Relaxed structures from a DFT study of Na on W's site in free-standing monolayer 2H-WS2

They can include metastable forms and reference structures, such as a clean host or a free molecule. Learned potentials proposed many of the starting structures, and made any amorphous part.

A slab (NaS162W80, charge +1), relaxed in r2SCAN+rVV10:
243
Lattice="28.5298 0 0 -14.2649 24.7075 0 0 0 19" pbc="T T F"
S 6.347 1.837 7.946
S 9.52 1.835 7.949
S 19.009 1.835 7.946
S 22.183 1.837 7.943
S 0.001 2.053 7.91
S 4.764 4.579 7.948
S 17.429 4.579 7.949
S 20.597 4.58 7.948
S 23.767 4.579 7.944
S -1.606 4.678 7.938
S 1.607 4.679 7.939
S 19.014 7.323 7.949
S 22.182 7.328 7.947
S -3.184 7.362 7.947
S 0.001 7.377 7.945
S 3.185 7.361 7.95
S -4.761 10.082 7.949
S -1.588 10.092 7.95
S 17.432 10.064 7.95
S 20.6 10.067 7.95
S -6.339 12.811 7.949
S 12.68 12.804 7.949
S 15.849 12.805 7.948
S 19.019 12.806 7.949
S -7.914 15.542 7.946
S 7.914 15.541 7.948
S 11.093 15.545 7.946
S 14.265 15.547 7.946
S 17.437 15.545 7.944
S -4.747 15.552 7.949
S -9.482 18.269 7.942
S -6.318 18.285 7.945
S -3.159 18.296 7.95
S 6.318 18.285 7.946
S 9.482 18.268 7.943
S 12.682 18.293 7.941
S 15.848 18.293 7.941
S -11.016 20.978 7.934
S -7.876 21.02 7.94
S -4.73 21.037 7.946
S -1.577 21.043 7.95
S 1.577 21.043 7.95
S 4.73 21.037 7.946
S 7.876 21.019 7.939
S 11.017 20.978 7.933
S -12.486 23.682 7.907
S 12.487 23.682 7.907
S -9.41 23.761 7.936
S -6.297 23.786 7.945
S -3.153 23.791 7.949
S 0 23.792 7.95
S 3.152 23.791 7.947
S 6.297 23.785 7.943
S 9.41 23.76 7.934
S 3.136 1.811 7.974
S 12.683 1.834 7.951
S 15.845 1.834 7.95
S 25.394 1.811 7.972
S 7.932 4.581 7.952
S 11.099 4.58 7.952
S 14.264 4.579 7.951
S 6.348 7.328 7.952
S 9.515 7.323 7.953
S 12.681 7.322 7.953
S 15.847 7.322 7.951
S 1.589 10.092 7.951
S 4.762 10.081 7.953
S 7.929 10.067 7.954
S 11.097 10.064 7.952
S 14.264 10.063 7.951
S -3.169 12.819 7.951
S 0.001 12.822 7.953
S 3.17 12.819 7.954
S 6.339 12.81 7.953
S 9.51 12.805 7.952
S -1.582 15.557 7.952
S 1.583 15.557 7.953
S 4.747 15.551 7.952
S 0 18.298 7.951
S 3.16 18.295 7.95
S 14.265 21.088 7.97
Na 0 -0.001 9.496
W 6.391 0 9.508
W 9.535 0.002 9.512
W 12.687 0.003 9.514
W 15.843 0.003 9.514
W 18.995 0.002 9.51
W 22.139 0 9.505
W 4.751 2.743 9.508
W 7.932 2.747 9.512
W 11.1 2.749 9.515
W 14.265 2.75 9.515
W 17.43 2.75 9.512
W 20.597 2.747 9.508
W 23.779 2.743 9.504
W -1.565 2.874 9.503
W 1.565 2.874 9.504
W -3.196 5.534 9.508
W 3.196 5.534 9.511
W 6.345 5.496 9.514
W 9.516 5.494 9.516
W 12.682 5.493 9.516
W 15.848 5.493 9.515
W 19.014 5.494 9.512
W 22.185 5.496 9.509
W 0 5.56 9.509
W 7.931 8.238 9.517
W 11.098 8.236 9.517
W 14.265 8.236 9.516
W 17.432 8.236 9.514
W 20.599 8.238 9.512
W -4.769 8.256 9.512
W -1.591 8.27 9.513
W 1.591 8.27 9.515
W 4.769 8.256 9.517
W -3.175 10.994 9.515
W 0 10.997 9.517
W 3.175 10.994 9.518
W 6.346 10.986 9.518
W 9.514 10.979 9.517
W 12.681 10.978 9.515
W 15.849 10.978 9.513
W 19.016 10.979 9.513
W 22.184 10.986 9.514
W -4.755 13.726 9.515
W -1.585 13.732 9.517
W 1.585 13.732 9.518
W 4.755 13.726 9.518
W 7.924 13.719 9.516
W 11.096 13.72 9.513
W 14.265 13.719 9.511
W 17.434 13.72 9.511
W 20.606 13.719 9.512
W -9.5 16.449 9.509
W 9.5 16.449 9.51
W -6.331 16.461 9.512
W -3.165 16.469 9.515
W 0 16.472 9.517
W 3.165 16.469 9.517
W 6.331 16.461 9.514
W 12.678 16.465 9.507
W 15.852 16.464 9.506
W -11.07 19.173 9.504
W -7.898 19.194 9.508
W -4.741 19.209 9.513
W -1.58 19.214 9.515
W 1.58 19.214 9.515
W 4.741 19.209 9.513
W 7.898 19.194 9.508
W 11.07 19.173 9.504
W 14.265 19.222 9.502
W -12.557 21.916 9.499
W -9.449 21.927 9.504
W 9.449 21.927 9.503
W 12.558 21.916 9.5
W -6.306 21.95 9.51
W -3.156 21.96 9.514
W 0 21.962 9.515
W 3.156 21.96 9.513
W 6.307 21.95 9.508
W -10.993 24.625 9.503
W 10.993 24.625 9.5
S 3.133 1.808 11.035
S 25.396 1.808 11.032
S 14.265 21.09 11.03
S 6.343 1.835 11.072
S 9.518 1.834 11.077
S 12.683 1.834 11.078
S 15.848 1.834 11.077
S 19.013 1.834 11.074
S 22.187 1.835 11.069
S -0.001 2.047 11.093
S 4.761 4.575 11.074
S 7.93 4.578 11.076
S 11.099 4.578 11.079
S 14.266 4.578 11.079
S 17.432 4.578 11.077
S 20.6 4.578 11.071
S 23.768 4.575 11.07
S -1.606 4.673 11.075
S 1.605 4.673 11.077
S 6.348 7.325 11.08
S 9.515 7.322 11.081
S 12.682 7.322 11.08
S 15.849 7.322 11.079
S 19.016 7.322 11.076
S 22.182 7.325 11.075
S -3.185 7.357 11.076
S -0.001 7.371 11.08
S 3.184 7.357 11.079
S -4.763 10.079 11.079
S -1.589 10.089 11.081
S 1.588 10.089 11.082
S 4.762 10.08 11.083
S 7.93 10.067 11.081
S 11.098 10.065 11.08
S 14.266 10.065 11.079
S 17.432 10.065 11.077
S 20.6 10.067 11.077
S -6.341 12.811 11.078
S -3.171 12.819 11.081
S 0 12.821 11.082
S 3.171 12.819 11.083
S 6.341 12.812 11.082
S 9.513 12.808 11.078
S 12.682 12.808 11.076
S 15.849 12.808 11.075
S 19.018 12.807 11.075
S -7.917 15.544 11.076
S 7.918 15.545 11.078
S 11.095 15.549 11.074
S 17.435 15.549 11.072
S -4.75 15.553 11.079
S -1.584 15.558 11.081
S 1.583 15.559 11.082
S 4.75 15.554 11.081
S 14.265 15.552 11.069
S -9.486 18.272 11.071
S -6.322 18.287 11.077
S -3.162 18.297 11.079
S 0 18.3 11.081
S 3.162 18.298 11.08
S 6.322 18.288 11.077
S 9.486 18.272 11.072
S 12.683 18.297 11.067
S 15.847 18.297 11.067
S -11.02 20.98 11.071
S -7.881 21.021 11.075
S -4.733 21.038 11.078
S -1.579 21.044 11.079
S 1.579 21.045 11.079
S 4.734 21.039 11.077
S 7.881 21.022 11.074
S 11.02 20.98 11.071
S -12.491 23.682 11.092
S 12.49 23.683 11.091
S -9.415 23.76 11.074
S -6.301 23.785 11.074
S -3.155 23.791 11.078
S 0 23.793 11.079
S 3.155 23.792 11.077
S 6.302 23.786 11.072
S 9.415 23.761 11.071

A slab (NaS72W35, net moment 1 μB), relaxed in rev-vdW-DF2:
108
Lattice="19.0394 0 0 -9.5197 16.4886 0 0 0 19" pbc="T T F"
S 3.167 1.827 7.941
S 6.354 1.837 7.924
S 9.522 1.837 7.923
S 12.695 1.837 7.926
S -0.002 2.021 7.899
S 1.606 4.648 7.922
S 4.768 4.584 7.923
S 7.938 4.583 7.924
S 11.107 4.582 7.925
S 14.278 4.578 7.923
S -1.603 4.661 7.917
S -3.177 7.348 7.92
S 3.177 7.346 7.918
S 6.352 7.328 7.923
S 9.521 7.329 7.925
S 12.69 7.327 7.924
S 0.001 7.359 7.916
S -4.745 10.063 7.921
S -1.582 10.079 7.918
S 1.579 10.077 7.919
S 4.742 10.058 7.92
S 7.939 10.077 7.926
S 11.103 10.078 7.925
S -6.283 12.769 7.918
S -3.146 12.81 7.917
S -0.003 12.818 7.919
S 3.139 12.805 7.917
S 6.275 12.762 7.918
S -7.769 15.474 7.9
S 4.67 15.542 7.919
S 7.728 15.454 7.886
S -4.691 15.554 7.924
S -1.569 15.567 7.919
S 1.562 15.566 7.92
S 15.9 1.804 7.955
S 9.512 12.871 7.958
W 6.385 0 9.5
W 9.517 0.002 9.501
W 12.65 -0.001 9.501
W 11.107 2.75 9.501
W 14.292 2.745 9.5
W 1.592 2.827 9.498
W 4.764 2.751 9.5
W 7.938 2.752 9.501
W -1.549 2.85 9.499
W -3.192 5.528 9.499
W -0.001 5.548 9.499
W 3.193 5.529 9.499
W 6.352 5.499 9.5
W 9.522 5.498 9.501
W 12.694 5.496 9.5
W -4.76 8.244 9.5
W 4.76 8.241 9.5
W 7.935 8.245 9.501
W 11.107 8.246 9.501
W -1.586 8.259 9.499
W 1.587 8.257 9.5
W -6.327 10.961 9.501
W -3.16 10.985 9.5
W -0.001 10.992 9.5
W 3.157 10.981 9.5
W 6.324 10.956 9.501
W 9.523 11.005 9.501
W -7.822 13.722 9.5
W -4.715 13.714 9.5
W -1.575 13.735 9.501
W 1.568 13.733 9.501
W 4.706 13.709 9.501
W 7.817 13.698 9.502
W 6.253 16.414 9.499
W -6.274 16.454 9.5
Na 9.5 16.475 9.497
S 15.901 1.804 11.043
S 9.513 12.871 11.044
S 3.166 1.828 11.058
S 6.353 1.837 11.076
S 9.522 1.837 11.078
S 12.696 1.837 11.075
S -0.003 2.019 11.097
S 1.605 4.648 11.075
S 4.767 4.584 11.076
S 7.938 4.583 11.076
S 11.107 4.582 11.076
S 14.279 4.578 11.076
S -1.603 4.661 11.081
S -3.177 7.348 11.079
S 3.177 7.345 11.081
S 6.352 7.328 11.078
S 9.521 7.329 11.076
S 12.691 7.327 11.077
S 0.001 7.358 11.082
S -4.744 10.063 11.08
S -1.582 10.079 11.081
S 1.579 10.076 11.081
S 4.742 10.058 11.081
S 7.939 10.077 11.075
S 11.104 10.077 11.077
S -6.283 12.77 11.083
S -3.146 12.81 11.084
S -0.003 12.818 11.082
S 3.139 12.805 11.084
S 6.274 12.762 11.083
S -7.769 15.475 11.099
S 4.672 15.543 11.082
S 7.73 15.454 11.114
S -4.691 15.554 11.077
S -1.57 15.567 11.082
S 1.562 15.566 11.081

A slab (NaS162W80, net moment 1 μB), relaxed in r2SCAN+rVV10:
243
Lattice="28.5298 0 0 -14.2649 24.7075 0 0 0 19" pbc="T T F"
S 6.348 1.833 7.929
S 9.517 1.832 7.919
S 12.682 1.832 7.912
S 15.848 1.832 7.911
S 19.015 1.831 7.916
S 22.192 1.832 7.926
S -0.002 2.025 7.915
S 4.762 4.581 7.928
S 7.929 4.578 7.92
S 11.098 4.577 7.912
S 14.266 4.577 7.908
S 17.435 4.577 7.91
S 20.606 4.575 7.918
S 23.777 4.573 7.924
S -1.599 4.668 7.925
S 1.605 4.654 7.932
S 6.345 7.326 7.919
S 9.513 7.322 7.912
S 12.682 7.322 7.907
S 15.851 7.321 7.906
S 19.02 7.321 7.91
S 22.19 7.322 7.917
S -3.178 7.355 7.921
S 0.004 7.367 7.92
S 3.181 7.354 7.921
S -4.758 10.078 7.914
S -1.587 10.087 7.918
S 1.588 10.087 7.918
S 4.76 10.078 7.915
S 7.928 10.067 7.912
S 11.097 10.066 7.908
S 14.266 10.067 7.906
S 17.435 10.066 7.907
S 20.604 10.066 7.911
S -6.339 12.812 7.911
S -3.17 12.818 7.913
S 0 12.82 7.914
S 3.169 12.817 7.914
S 6.338 12.81 7.912
S 9.51 12.809 7.911
S 12.681 12.811 7.91
S 15.85 12.812 7.91
S 19.02 12.81 7.911
S -7.916 15.547 7.914
S 7.914 15.543 7.913
S -4.749 15.554 7.913
S -1.584 15.557 7.912
S 1.581 15.556 7.912
S 4.746 15.551 7.913
S 11.094 15.552 7.915
S 14.265 15.558 7.918
S 17.435 15.555 7.916
S -9.484 18.278 7.922
S -6.321 18.291 7.915
S -3.162 18.297 7.914
S -0.002 18.299 7.912
S 3.158 18.295 7.913
S 6.317 18.285 7.915
S 9.481 18.271 7.919
S 12.684 18.304 7.927
S 15.848 18.307 7.925
S -11.021 20.988 7.926
S -7.883 21.027 7.921
S -4.735 21.039 7.918
S -1.581 21.044 7.914
S 1.576 21.043 7.913
S 4.729 21.036 7.915
S 7.873 21.018 7.918
S 11.011 20.978 7.923
S -12.51 23.69 7.915
S 12.471 23.672 7.902
S -9.431 23.77 7.933
S -6.306 23.786 7.922
S -3.157 23.791 7.915
S -0.002 23.791 7.912
S 3.153 23.789 7.913
S 6.298 23.783 7.919
S 9.408 23.755 7.923
S 3.159 1.823 7.956
S 25.401 1.797 7.969
S 14.257 21.103 7.972
W 9.533 0 9.483
W 12.686 0.002 9.477
W 15.842 0.001 9.476
W 18.993 0 9.48
W 4.761 2.749 9.494
W 7.936 2.749 9.485
W 11.102 2.749 9.477
W 14.266 2.749 9.473
W 17.431 2.748 9.475
W 20.599 2.745 9.482
W 23.785 2.743 9.49
W 1.59 2.839 9.499
W -1.541 2.863 9.498
W -3.191 5.534 9.489
W 3.194 5.536 9.491
W 6.349 5.498 9.485
W 9.517 5.495 9.477
W 12.683 5.494 9.472
W 15.85 5.493 9.47
W 19.017 5.493 9.474
W 22.19 5.492 9.482
W 0.001 5.559 9.492
W 7.932 8.24 9.477
W 11.099 8.237 9.472
W 14.267 8.237 9.469
W 17.434 8.236 9.47
W 20.602 8.237 9.475
W -4.765 8.256 9.481
W -1.587 8.269 9.485
W 1.592 8.269 9.486
W 4.767 8.256 9.483
W -6.344 10.986 9.475
W -3.174 10.994 9.479
W 0 10.999 9.481
W 3.175 10.995 9.48
W 6.345 10.986 9.477
W 9.514 10.98 9.473
W 12.682 10.98 9.47
W 15.85 10.98 9.47
W 19.018 10.98 9.472
W -7.923 13.721 9.475
W -4.754 13.727 9.477
W -1.585 13.732 9.477
W 1.584 13.731 9.478
W 4.753 13.726 9.477
W 7.922 13.718 9.476
W 11.095 13.722 9.475
W 14.266 13.723 9.475
W 17.434 13.723 9.475
W 9.496 16.448 9.48
W -9.498 16.453 9.481
W -6.33 16.462 9.479
W -3.165 16.469 9.477
W -0.001 16.471 9.477
W 3.163 16.467 9.477
W 6.327 16.458 9.479
W 12.677 16.467 9.482
W 15.851 16.471 9.482
W -11.068 19.177 9.49
W -7.897 19.198 9.486
W -4.74 19.209 9.481
W -1.581 19.214 9.478
W 1.578 19.213 9.477
W 4.736 19.206 9.479
W 7.892 19.19 9.484
W 11.062 19.171 9.488
W 14.267 19.228 9.492
W -12.552 21.941 9.499
W -9.45 21.928 9.494
W 6.3 21.947 9.484
W 9.439 21.921 9.491
W 12.545 21.913 9.499
W -6.307 21.952 9.487
W -3.156 21.959 9.48
W -0.002 21.961 9.477
W 3.152 21.958 9.479
W 10.985 24.62 9.496
W -11.01 24.665 9.501
W -7.873 24.705 9.492
W 7.869 24.702 9.488
Na 14.251 24.697 9.508
S 3.164 1.826 11.041
S 9.524 1.835 11.045
S 12.686 1.834 11.039
S 15.847 1.834 11.038
S 19.009 1.834 11.042
S 22.184 1.835 11.048
S 25.395 1.799 11.021
S 7.937 4.582 11.045
S 11.103 4.58 11.038
S 14.267 4.58 11.035
S 17.432 4.579 11.036
S 20.599 4.579 11.041
S 6.351 7.331 11.045
S 9.518 7.325 11.038
S 12.684 7.323 11.034
S 15.85 7.323 11.033
S 19.016 7.323 11.036
S 22.184 7.327 11.041
S -3.182 7.361 11.049
S -4.762 10.082 11.043
S -1.588 10.092 11.046
S 1.589 10.093 11.048
S 4.763 10.082 11.045
S 7.932 10.069 11.039
S 11.1 10.066 11.035
S 14.266 10.065 11.033
S 17.433 10.065 11.033
S 20.6 10.067 11.037
S -6.34 12.811 11.04
S -3.171 12.82 11.042
S -0.001 12.823 11.043
S 3.17 12.82 11.043
S 6.34 12.81 11.041
S 9.512 12.806 11.038
S 12.682 12.806 11.036
S 15.85 12.807 11.036
S 19.019 12.807 11.037
S -7.915 15.543 11.043
S 4.745 15.55 11.042
S 7.913 15.54 11.043
S 11.092 15.546 11.042
S 14.265 15.55 11.041
S 17.436 15.548 11.042
S -4.748 15.552 11.042
S -1.583 15.557 11.042
S 1.581 15.557 11.042
S -9.481 18.27 11.05
S -6.317 18.286 11.048
S -3.16 18.295 11.043
S -0.002 18.298 11.042
S 3.156 18.294 11.043
S 6.313 18.282 11.046
S 9.477 18.264 11.049
S 12.681 18.295 11.048
S -4.729 21.037 11.048
S -1.578 21.043 11.043
S 1.574 21.042 11.042
S 4.724 21.034 11.046
S 14.256 21.096 11.022
S -3.152 23.791 11.045
S -0.001 23.792 11.041
S 3.149 23.79 11.043
S 6.291 23.783 11.049
S 6.356 1.836 11.053
S -0.005 2.032 11.087
S 4.768 4.587 11.053
S 23.771 4.578 11.05
S -1.603 4.675 11.061
S 1.607 4.662 11.057
S 0.003 7.375 11.056
S 3.184 7.361 11.052
S 15.849 18.297 11.051
S -11.016 20.981 11.063
S -7.876 21.022 11.057
S 7.867 21.014 11.054
S 11.004 20.971 11.062
S -12.503 23.686 11.089
S 12.463 23.666 11.098
S -9.423 23.768 11.059
S -6.297 23.785 11.053
S 9.401 23.754 11.06

A slab (NaS72W35, charge -1, net moment 2 μB), relaxed in rev-vdW-DF2:
108
Lattice="19.0394 0 0 -9.5197 16.4886 0 0 0 19" pbc="T T F"
S 6.347 1.834 7.924
S 9.521 1.835 7.924
S 12.694 1.834 7.927
S -0.001 2.036 7.899
S 4.761 4.579 7.924
S 7.934 4.581 7.925
S 11.106 4.58 7.926
S 14.278 4.578 7.926
S -1.603 4.661 7.92
S 1.602 4.66 7.919
S -3.177 7.349 7.919
S 3.177 7.35 7.919
S 6.349 7.327 7.924
S 9.52 7.327 7.925
S 12.691 7.327 7.924
S 0 7.363 7.917
S -4.744 10.063 7.919
S -1.58 10.08 7.918
S 1.581 10.08 7.919
S 4.744 10.063 7.92
S 7.935 10.076 7.926
S 11.104 10.076 7.925
S -6.285 12.77 7.92
S -3.143 12.807 7.917
S 0 12.818 7.919
S 3.144 12.808 7.918
S 6.285 12.771 7.921
S -7.756 15.47 7.898
S -4.682 15.546 7.919
S 4.682 15.546 7.921
S 7.756 15.471 7.901
S -1.566 15.565 7.919
S 1.567 15.565 7.921
S 3.144 1.815 7.952
S 15.896 1.815 7.955
S 9.519 12.858 7.954
Na 0 0 9.499
W 9.52 -0.001 9.5
W 4.754 2.745 9.499
W 7.934 2.748 9.499
W 11.107 2.748 9.5
W 14.286 2.744 9.501
W -1.569 2.849 9.5
W 1.57 2.849 9.499
W -3.189 5.533 9.5
W 3.189 5.533 9.499
W 6.347 5.496 9.499
W 9.52 5.496 9.5
W 12.693 5.496 9.5
W 0 5.553 9.5
W -4.759 8.245 9.5
W 4.759 8.245 9.5
W 7.933 8.244 9.5
W 11.106 8.244 9.5
W -1.587 8.261 9.5
W 1.587 8.261 9.5
W -6.323 10.96 9.5
W -3.159 10.984 9.5
W 0 10.993 9.5
W 3.159 10.984 9.5
W 6.323 10.96 9.501
W 9.52 10.999 9.5
W -7.838 13.705 9.5
W -4.711 13.712 9.499
W -1.572 13.732 9.5
W 1.572 13.732 9.501
W 4.71 13.712 9.502
W 7.838 13.705 9.502
W -6.268 16.424 9.499
W 6.268 16.423 9.501
W -3.133 16.485 9.499
W 3.134 16.485 9.502
S 3.145 1.815 11.046
S 15.897 1.815 11.047
S 9.52 12.858 11.047
S 6.346 1.834 11.074
S 9.52 1.835 11.076
S 12.694 1.834 11.076
S 0.001 2.036 11.1
S 4.761 4.579 11.073
S 7.934 4.581 11.074
S 11.106 4.581 11.074
S 14.278 4.579 11.075
S -1.602 4.661 11.081
S 1.603 4.661 11.08
S -3.177 7.35 11.08
S 3.177 7.349 11.08
S 6.349 7.327 11.075
S 9.52 7.327 11.074
S 12.691 7.327 11.075
S 0 7.363 11.082
S -4.743 10.063 11.08
S -1.581 10.08 11.081
S 1.58 10.08 11.081
S 4.744 10.062 11.081
S 7.935 10.075 11.075
S 11.105 10.075 11.074
S -6.285 12.771 11.08
S -3.144 12.807 11.082
S 0 12.817 11.082
S 3.143 12.807 11.084
S 6.285 12.77 11.082
S -7.756 15.471 11.1
S -4.682 15.547 11.08
S 4.682 15.546 11.082
S 7.758 15.471 11.102
S -1.567 15.565 11.08
S 1.566 15.565 11.081

A slab (NaS162W80, charge -1, net moment 2 μB), relaxed in r2SCAN+rVV10:
243
Lattice="28.5298 0 0 -14.2649 24.7075 0 0 0 19" pbc="T T F"
S 6.344 1.831 7.938
S 9.516 1.83 7.938
S 12.683 1.832 7.937
S 15.847 1.832 7.937
S 19.014 1.832 7.938
S 22.187 1.83 7.94
S -0.001 2.046 7.913
S 4.757 4.578 7.938
S 7.928 4.577 7.938
S 11.097 4.577 7.937
S 14.265 4.577 7.937
S 17.433 4.577 7.937
S 20.603 4.577 7.939
S 23.773 4.577 7.94
S -1.603 4.673 7.934
S 1.602 4.673 7.933
S 6.343 7.327 7.938
S 9.512 7.322 7.937
S 12.681 7.321 7.937
S 15.849 7.321 7.937
S 19.018 7.322 7.937
S 22.187 7.327 7.938
S -3.181 7.362 7.935
S 0 7.379 7.931
S 3.181 7.363 7.934
S -4.76 10.083 7.935
S -1.589 10.094 7.935
S 1.589 10.094 7.935
S 4.76 10.083 7.935
S 7.927 10.068 7.937
S 11.096 10.065 7.937
S 14.265 10.065 7.937
S 17.434 10.065 7.937
S 20.602 10.068 7.937
S -6.338 12.812 7.935
S -3.169 12.821 7.935
S 0 12.825 7.935
S 3.169 12.821 7.935
S 6.338 12.812 7.935
S 9.51 12.808 7.937
S 12.68 12.809 7.937
S 15.85 12.809 7.937
S 19.02 12.808 7.937
S -7.913 15.544 7.935
S 7.913 15.544 7.935
S -4.746 15.552 7.935
S -1.582 15.558 7.935
S 1.582 15.558 7.935
S 4.746 15.552 7.935
S 11.093 15.55 7.937
S 14.265 15.554 7.939
S 17.437 15.55 7.938
S -9.479 18.272 7.935
S -6.315 18.286 7.933
S -3.158 18.295 7.935
S 0 18.298 7.935
S 3.158 18.295 7.935
S 6.315 18.286 7.933
S 9.479 18.272 7.935
S 12.679 18.299 7.939
S 15.851 18.299 7.939
S -11.02 20.984 7.934
S -7.875 21.018 7.931
S -4.729 21.036 7.935
S -1.577 21.042 7.935
S 1.577 21.042 7.935
S 4.729 21.034 7.933
S 7.875 21.019 7.933
S 11.019 20.984 7.935
S -12.493 23.684 7.912
S 12.492 23.684 7.914
S -9.417 23.759 7.933
S -6.298 23.781 7.935
S -3.153 23.788 7.935
S 0 23.791 7.935
S 3.153 23.788 7.935
S 6.299 23.781 7.936
S 9.417 23.759 7.935
S 3.138 1.812 7.968
S 25.393 1.811 7.971
S 14.265 21.084 7.97
Na 0 0 9.499
W 12.687 0 9.5
W 15.843 0 9.5
W 4.751 2.743 9.499
W 7.93 2.745 9.499
W 11.099 2.747 9.5
W 14.265 2.747 9.5
W 17.431 2.747 9.5
W 20.601 2.745 9.5
W 23.78 2.742 9.501
W -1.564 2.862 9.5
W 1.566 2.861 9.499
W -3.19 5.542 9.5
W 3.19 5.542 9.499
W 6.342 5.495 9.499
W 9.513 5.492 9.5
W 12.681 5.492 9.5
W 15.849 5.492 9.5
W 19.017 5.492 9.5
W 22.188 5.494 9.5
W 0 5.568 9.499
W 7.928 8.238 9.5
W 11.096 8.236 9.5
W 14.265 8.236 9.5
W 17.433 8.236 9.5
W 20.602 8.238 9.5
W -4.765 8.259 9.5
W -1.59 8.276 9.5
W 1.59 8.276 9.5
W 4.765 8.259 9.5
W -6.343 10.987 9.5
W -3.174 10.998 9.5
W 0 11.003 9.5
W 3.174 10.998 9.5
W 6.343 10.987 9.5
W 9.512 10.98 9.5
W 12.68 10.98 9.5
W 15.849 10.98 9.5
W 19.018 10.98 9.5
W -7.921 13.72 9.5
W -4.753 13.728 9.5
W -1.584 13.734 9.5
W 1.584 13.734 9.5
W 4.753 13.728 9.5
W 7.921 13.72 9.5
W 11.094 13.722 9.5
W 14.265 13.723 9.5
W 17.436 13.722 9.5
W -9.495 16.452 9.5
W -6.327 16.46 9.5
W -3.163 16.469 9.5
W 0 16.472 9.5
W 3.163 16.469 9.5
W 6.327 16.46 9.5
W 9.495 16.452 9.5
W 12.678 16.468 9.5
W 15.852 16.468 9.5
W -11.061 19.174 9.5
W -7.893 19.193 9.5
W -4.736 19.206 9.5
W -1.579 19.213 9.5
W 1.579 19.213 9.5
W 4.736 19.206 9.5
W 7.893 19.193 9.5
W 11.061 19.174 9.501
W 14.265 19.222 9.5
W -12.57 21.922 9.5
W -9.443 21.924 9.499
W -6.303 21.947 9.5
W 6.303 21.947 9.501
W 9.443 21.924 9.502
W 12.57 21.921 9.501
W -3.153 21.957 9.5
W 0 21.96 9.5
W 3.153 21.957 9.5
W -11.004 24.632 9.499
W 11.005 24.631 9.501
W -7.871 24.699 9.499
W -4.73 24.705 9.5
W 4.73 24.704 9.5
W 7.871 24.7 9.502
S 3.139 1.812 11.03
S 25.393 1.812 11.031
S 14.266 21.084 11.031
S 6.343 1.831 11.06
S 9.516 1.83 11.062
S 12.683 1.832 11.063
S 15.847 1.832 11.063
S 19.013 1.832 11.062
S 22.187 1.831 11.062
S 0.001 2.046 11.086
S 4.757 4.578 11.06
S 7.927 4.577 11.06
S 11.097 4.577 11.062
S 14.265 4.577 11.062
S 17.433 4.577 11.062
S 20.602 4.577 11.061
S 23.773 4.578 11.061
S -1.602 4.674 11.066
S 1.603 4.673 11.065
S 6.343 7.327 11.062
S 9.512 7.322 11.062
S 12.681 7.321 11.062
S 15.849 7.321 11.062
S 19.018 7.322 11.062
S 22.187 7.327 11.062
S -3.181 7.363 11.065
S 0 7.379 11.068
S 3.181 7.362 11.064
S -4.76 10.083 11.064
S -1.589 10.094 11.064
S 1.589 10.094 11.064
S 4.76 10.083 11.064
S 7.927 10.068 11.063
S 11.096 10.065 11.062
S 14.265 10.065 11.062
S 17.434 10.065 11.062
S 20.602 10.068 11.063
S -6.338 12.812 11.064
S -3.169 12.821 11.065
S 0 12.825 11.065
S 3.169 12.821 11.065
S 6.338 12.812 11.064
S 9.51 12.808 11.063
S 12.68 12.809 11.062
S 15.85 12.809 11.062
S 19.02 12.808 11.063
S -7.913 15.544 11.064
S 7.913 15.544 11.064
S -4.746 15.552 11.065
S -1.582 15.558 11.065
S 1.582 15.558 11.065
S 4.746 15.552 11.065
S 11.093 15.55 11.062
S 14.265 15.554 11.061
S 17.437 15.55 11.062
S -9.479 18.272 11.065
S -6.315 18.286 11.066
S -3.158 18.295 11.065
S 0 18.298 11.065
S 3.158 18.295 11.065
S 6.315 18.286 11.066
S 9.479 18.271 11.065
S 12.679 18.299 11.061
S 15.851 18.299 11.061
S -11.019 20.984 11.065
S -7.875 21.018 11.068
S -4.729 21.036 11.064
S -1.577 21.042 11.065
S 1.577 21.042 11.065
S 4.728 21.034 11.066
S 7.875 21.018 11.069
S 11.019 20.983 11.067
S -12.492 23.685 11.087
S 12.494 23.685 11.088
S -9.417 23.759 11.065
S -6.299 23.781 11.065
S -3.153 23.788 11.064
S 0 23.791 11.064
S 3.153 23.788 11.064
S 6.298 23.781 11.066
S 9.417 23.759 11.068
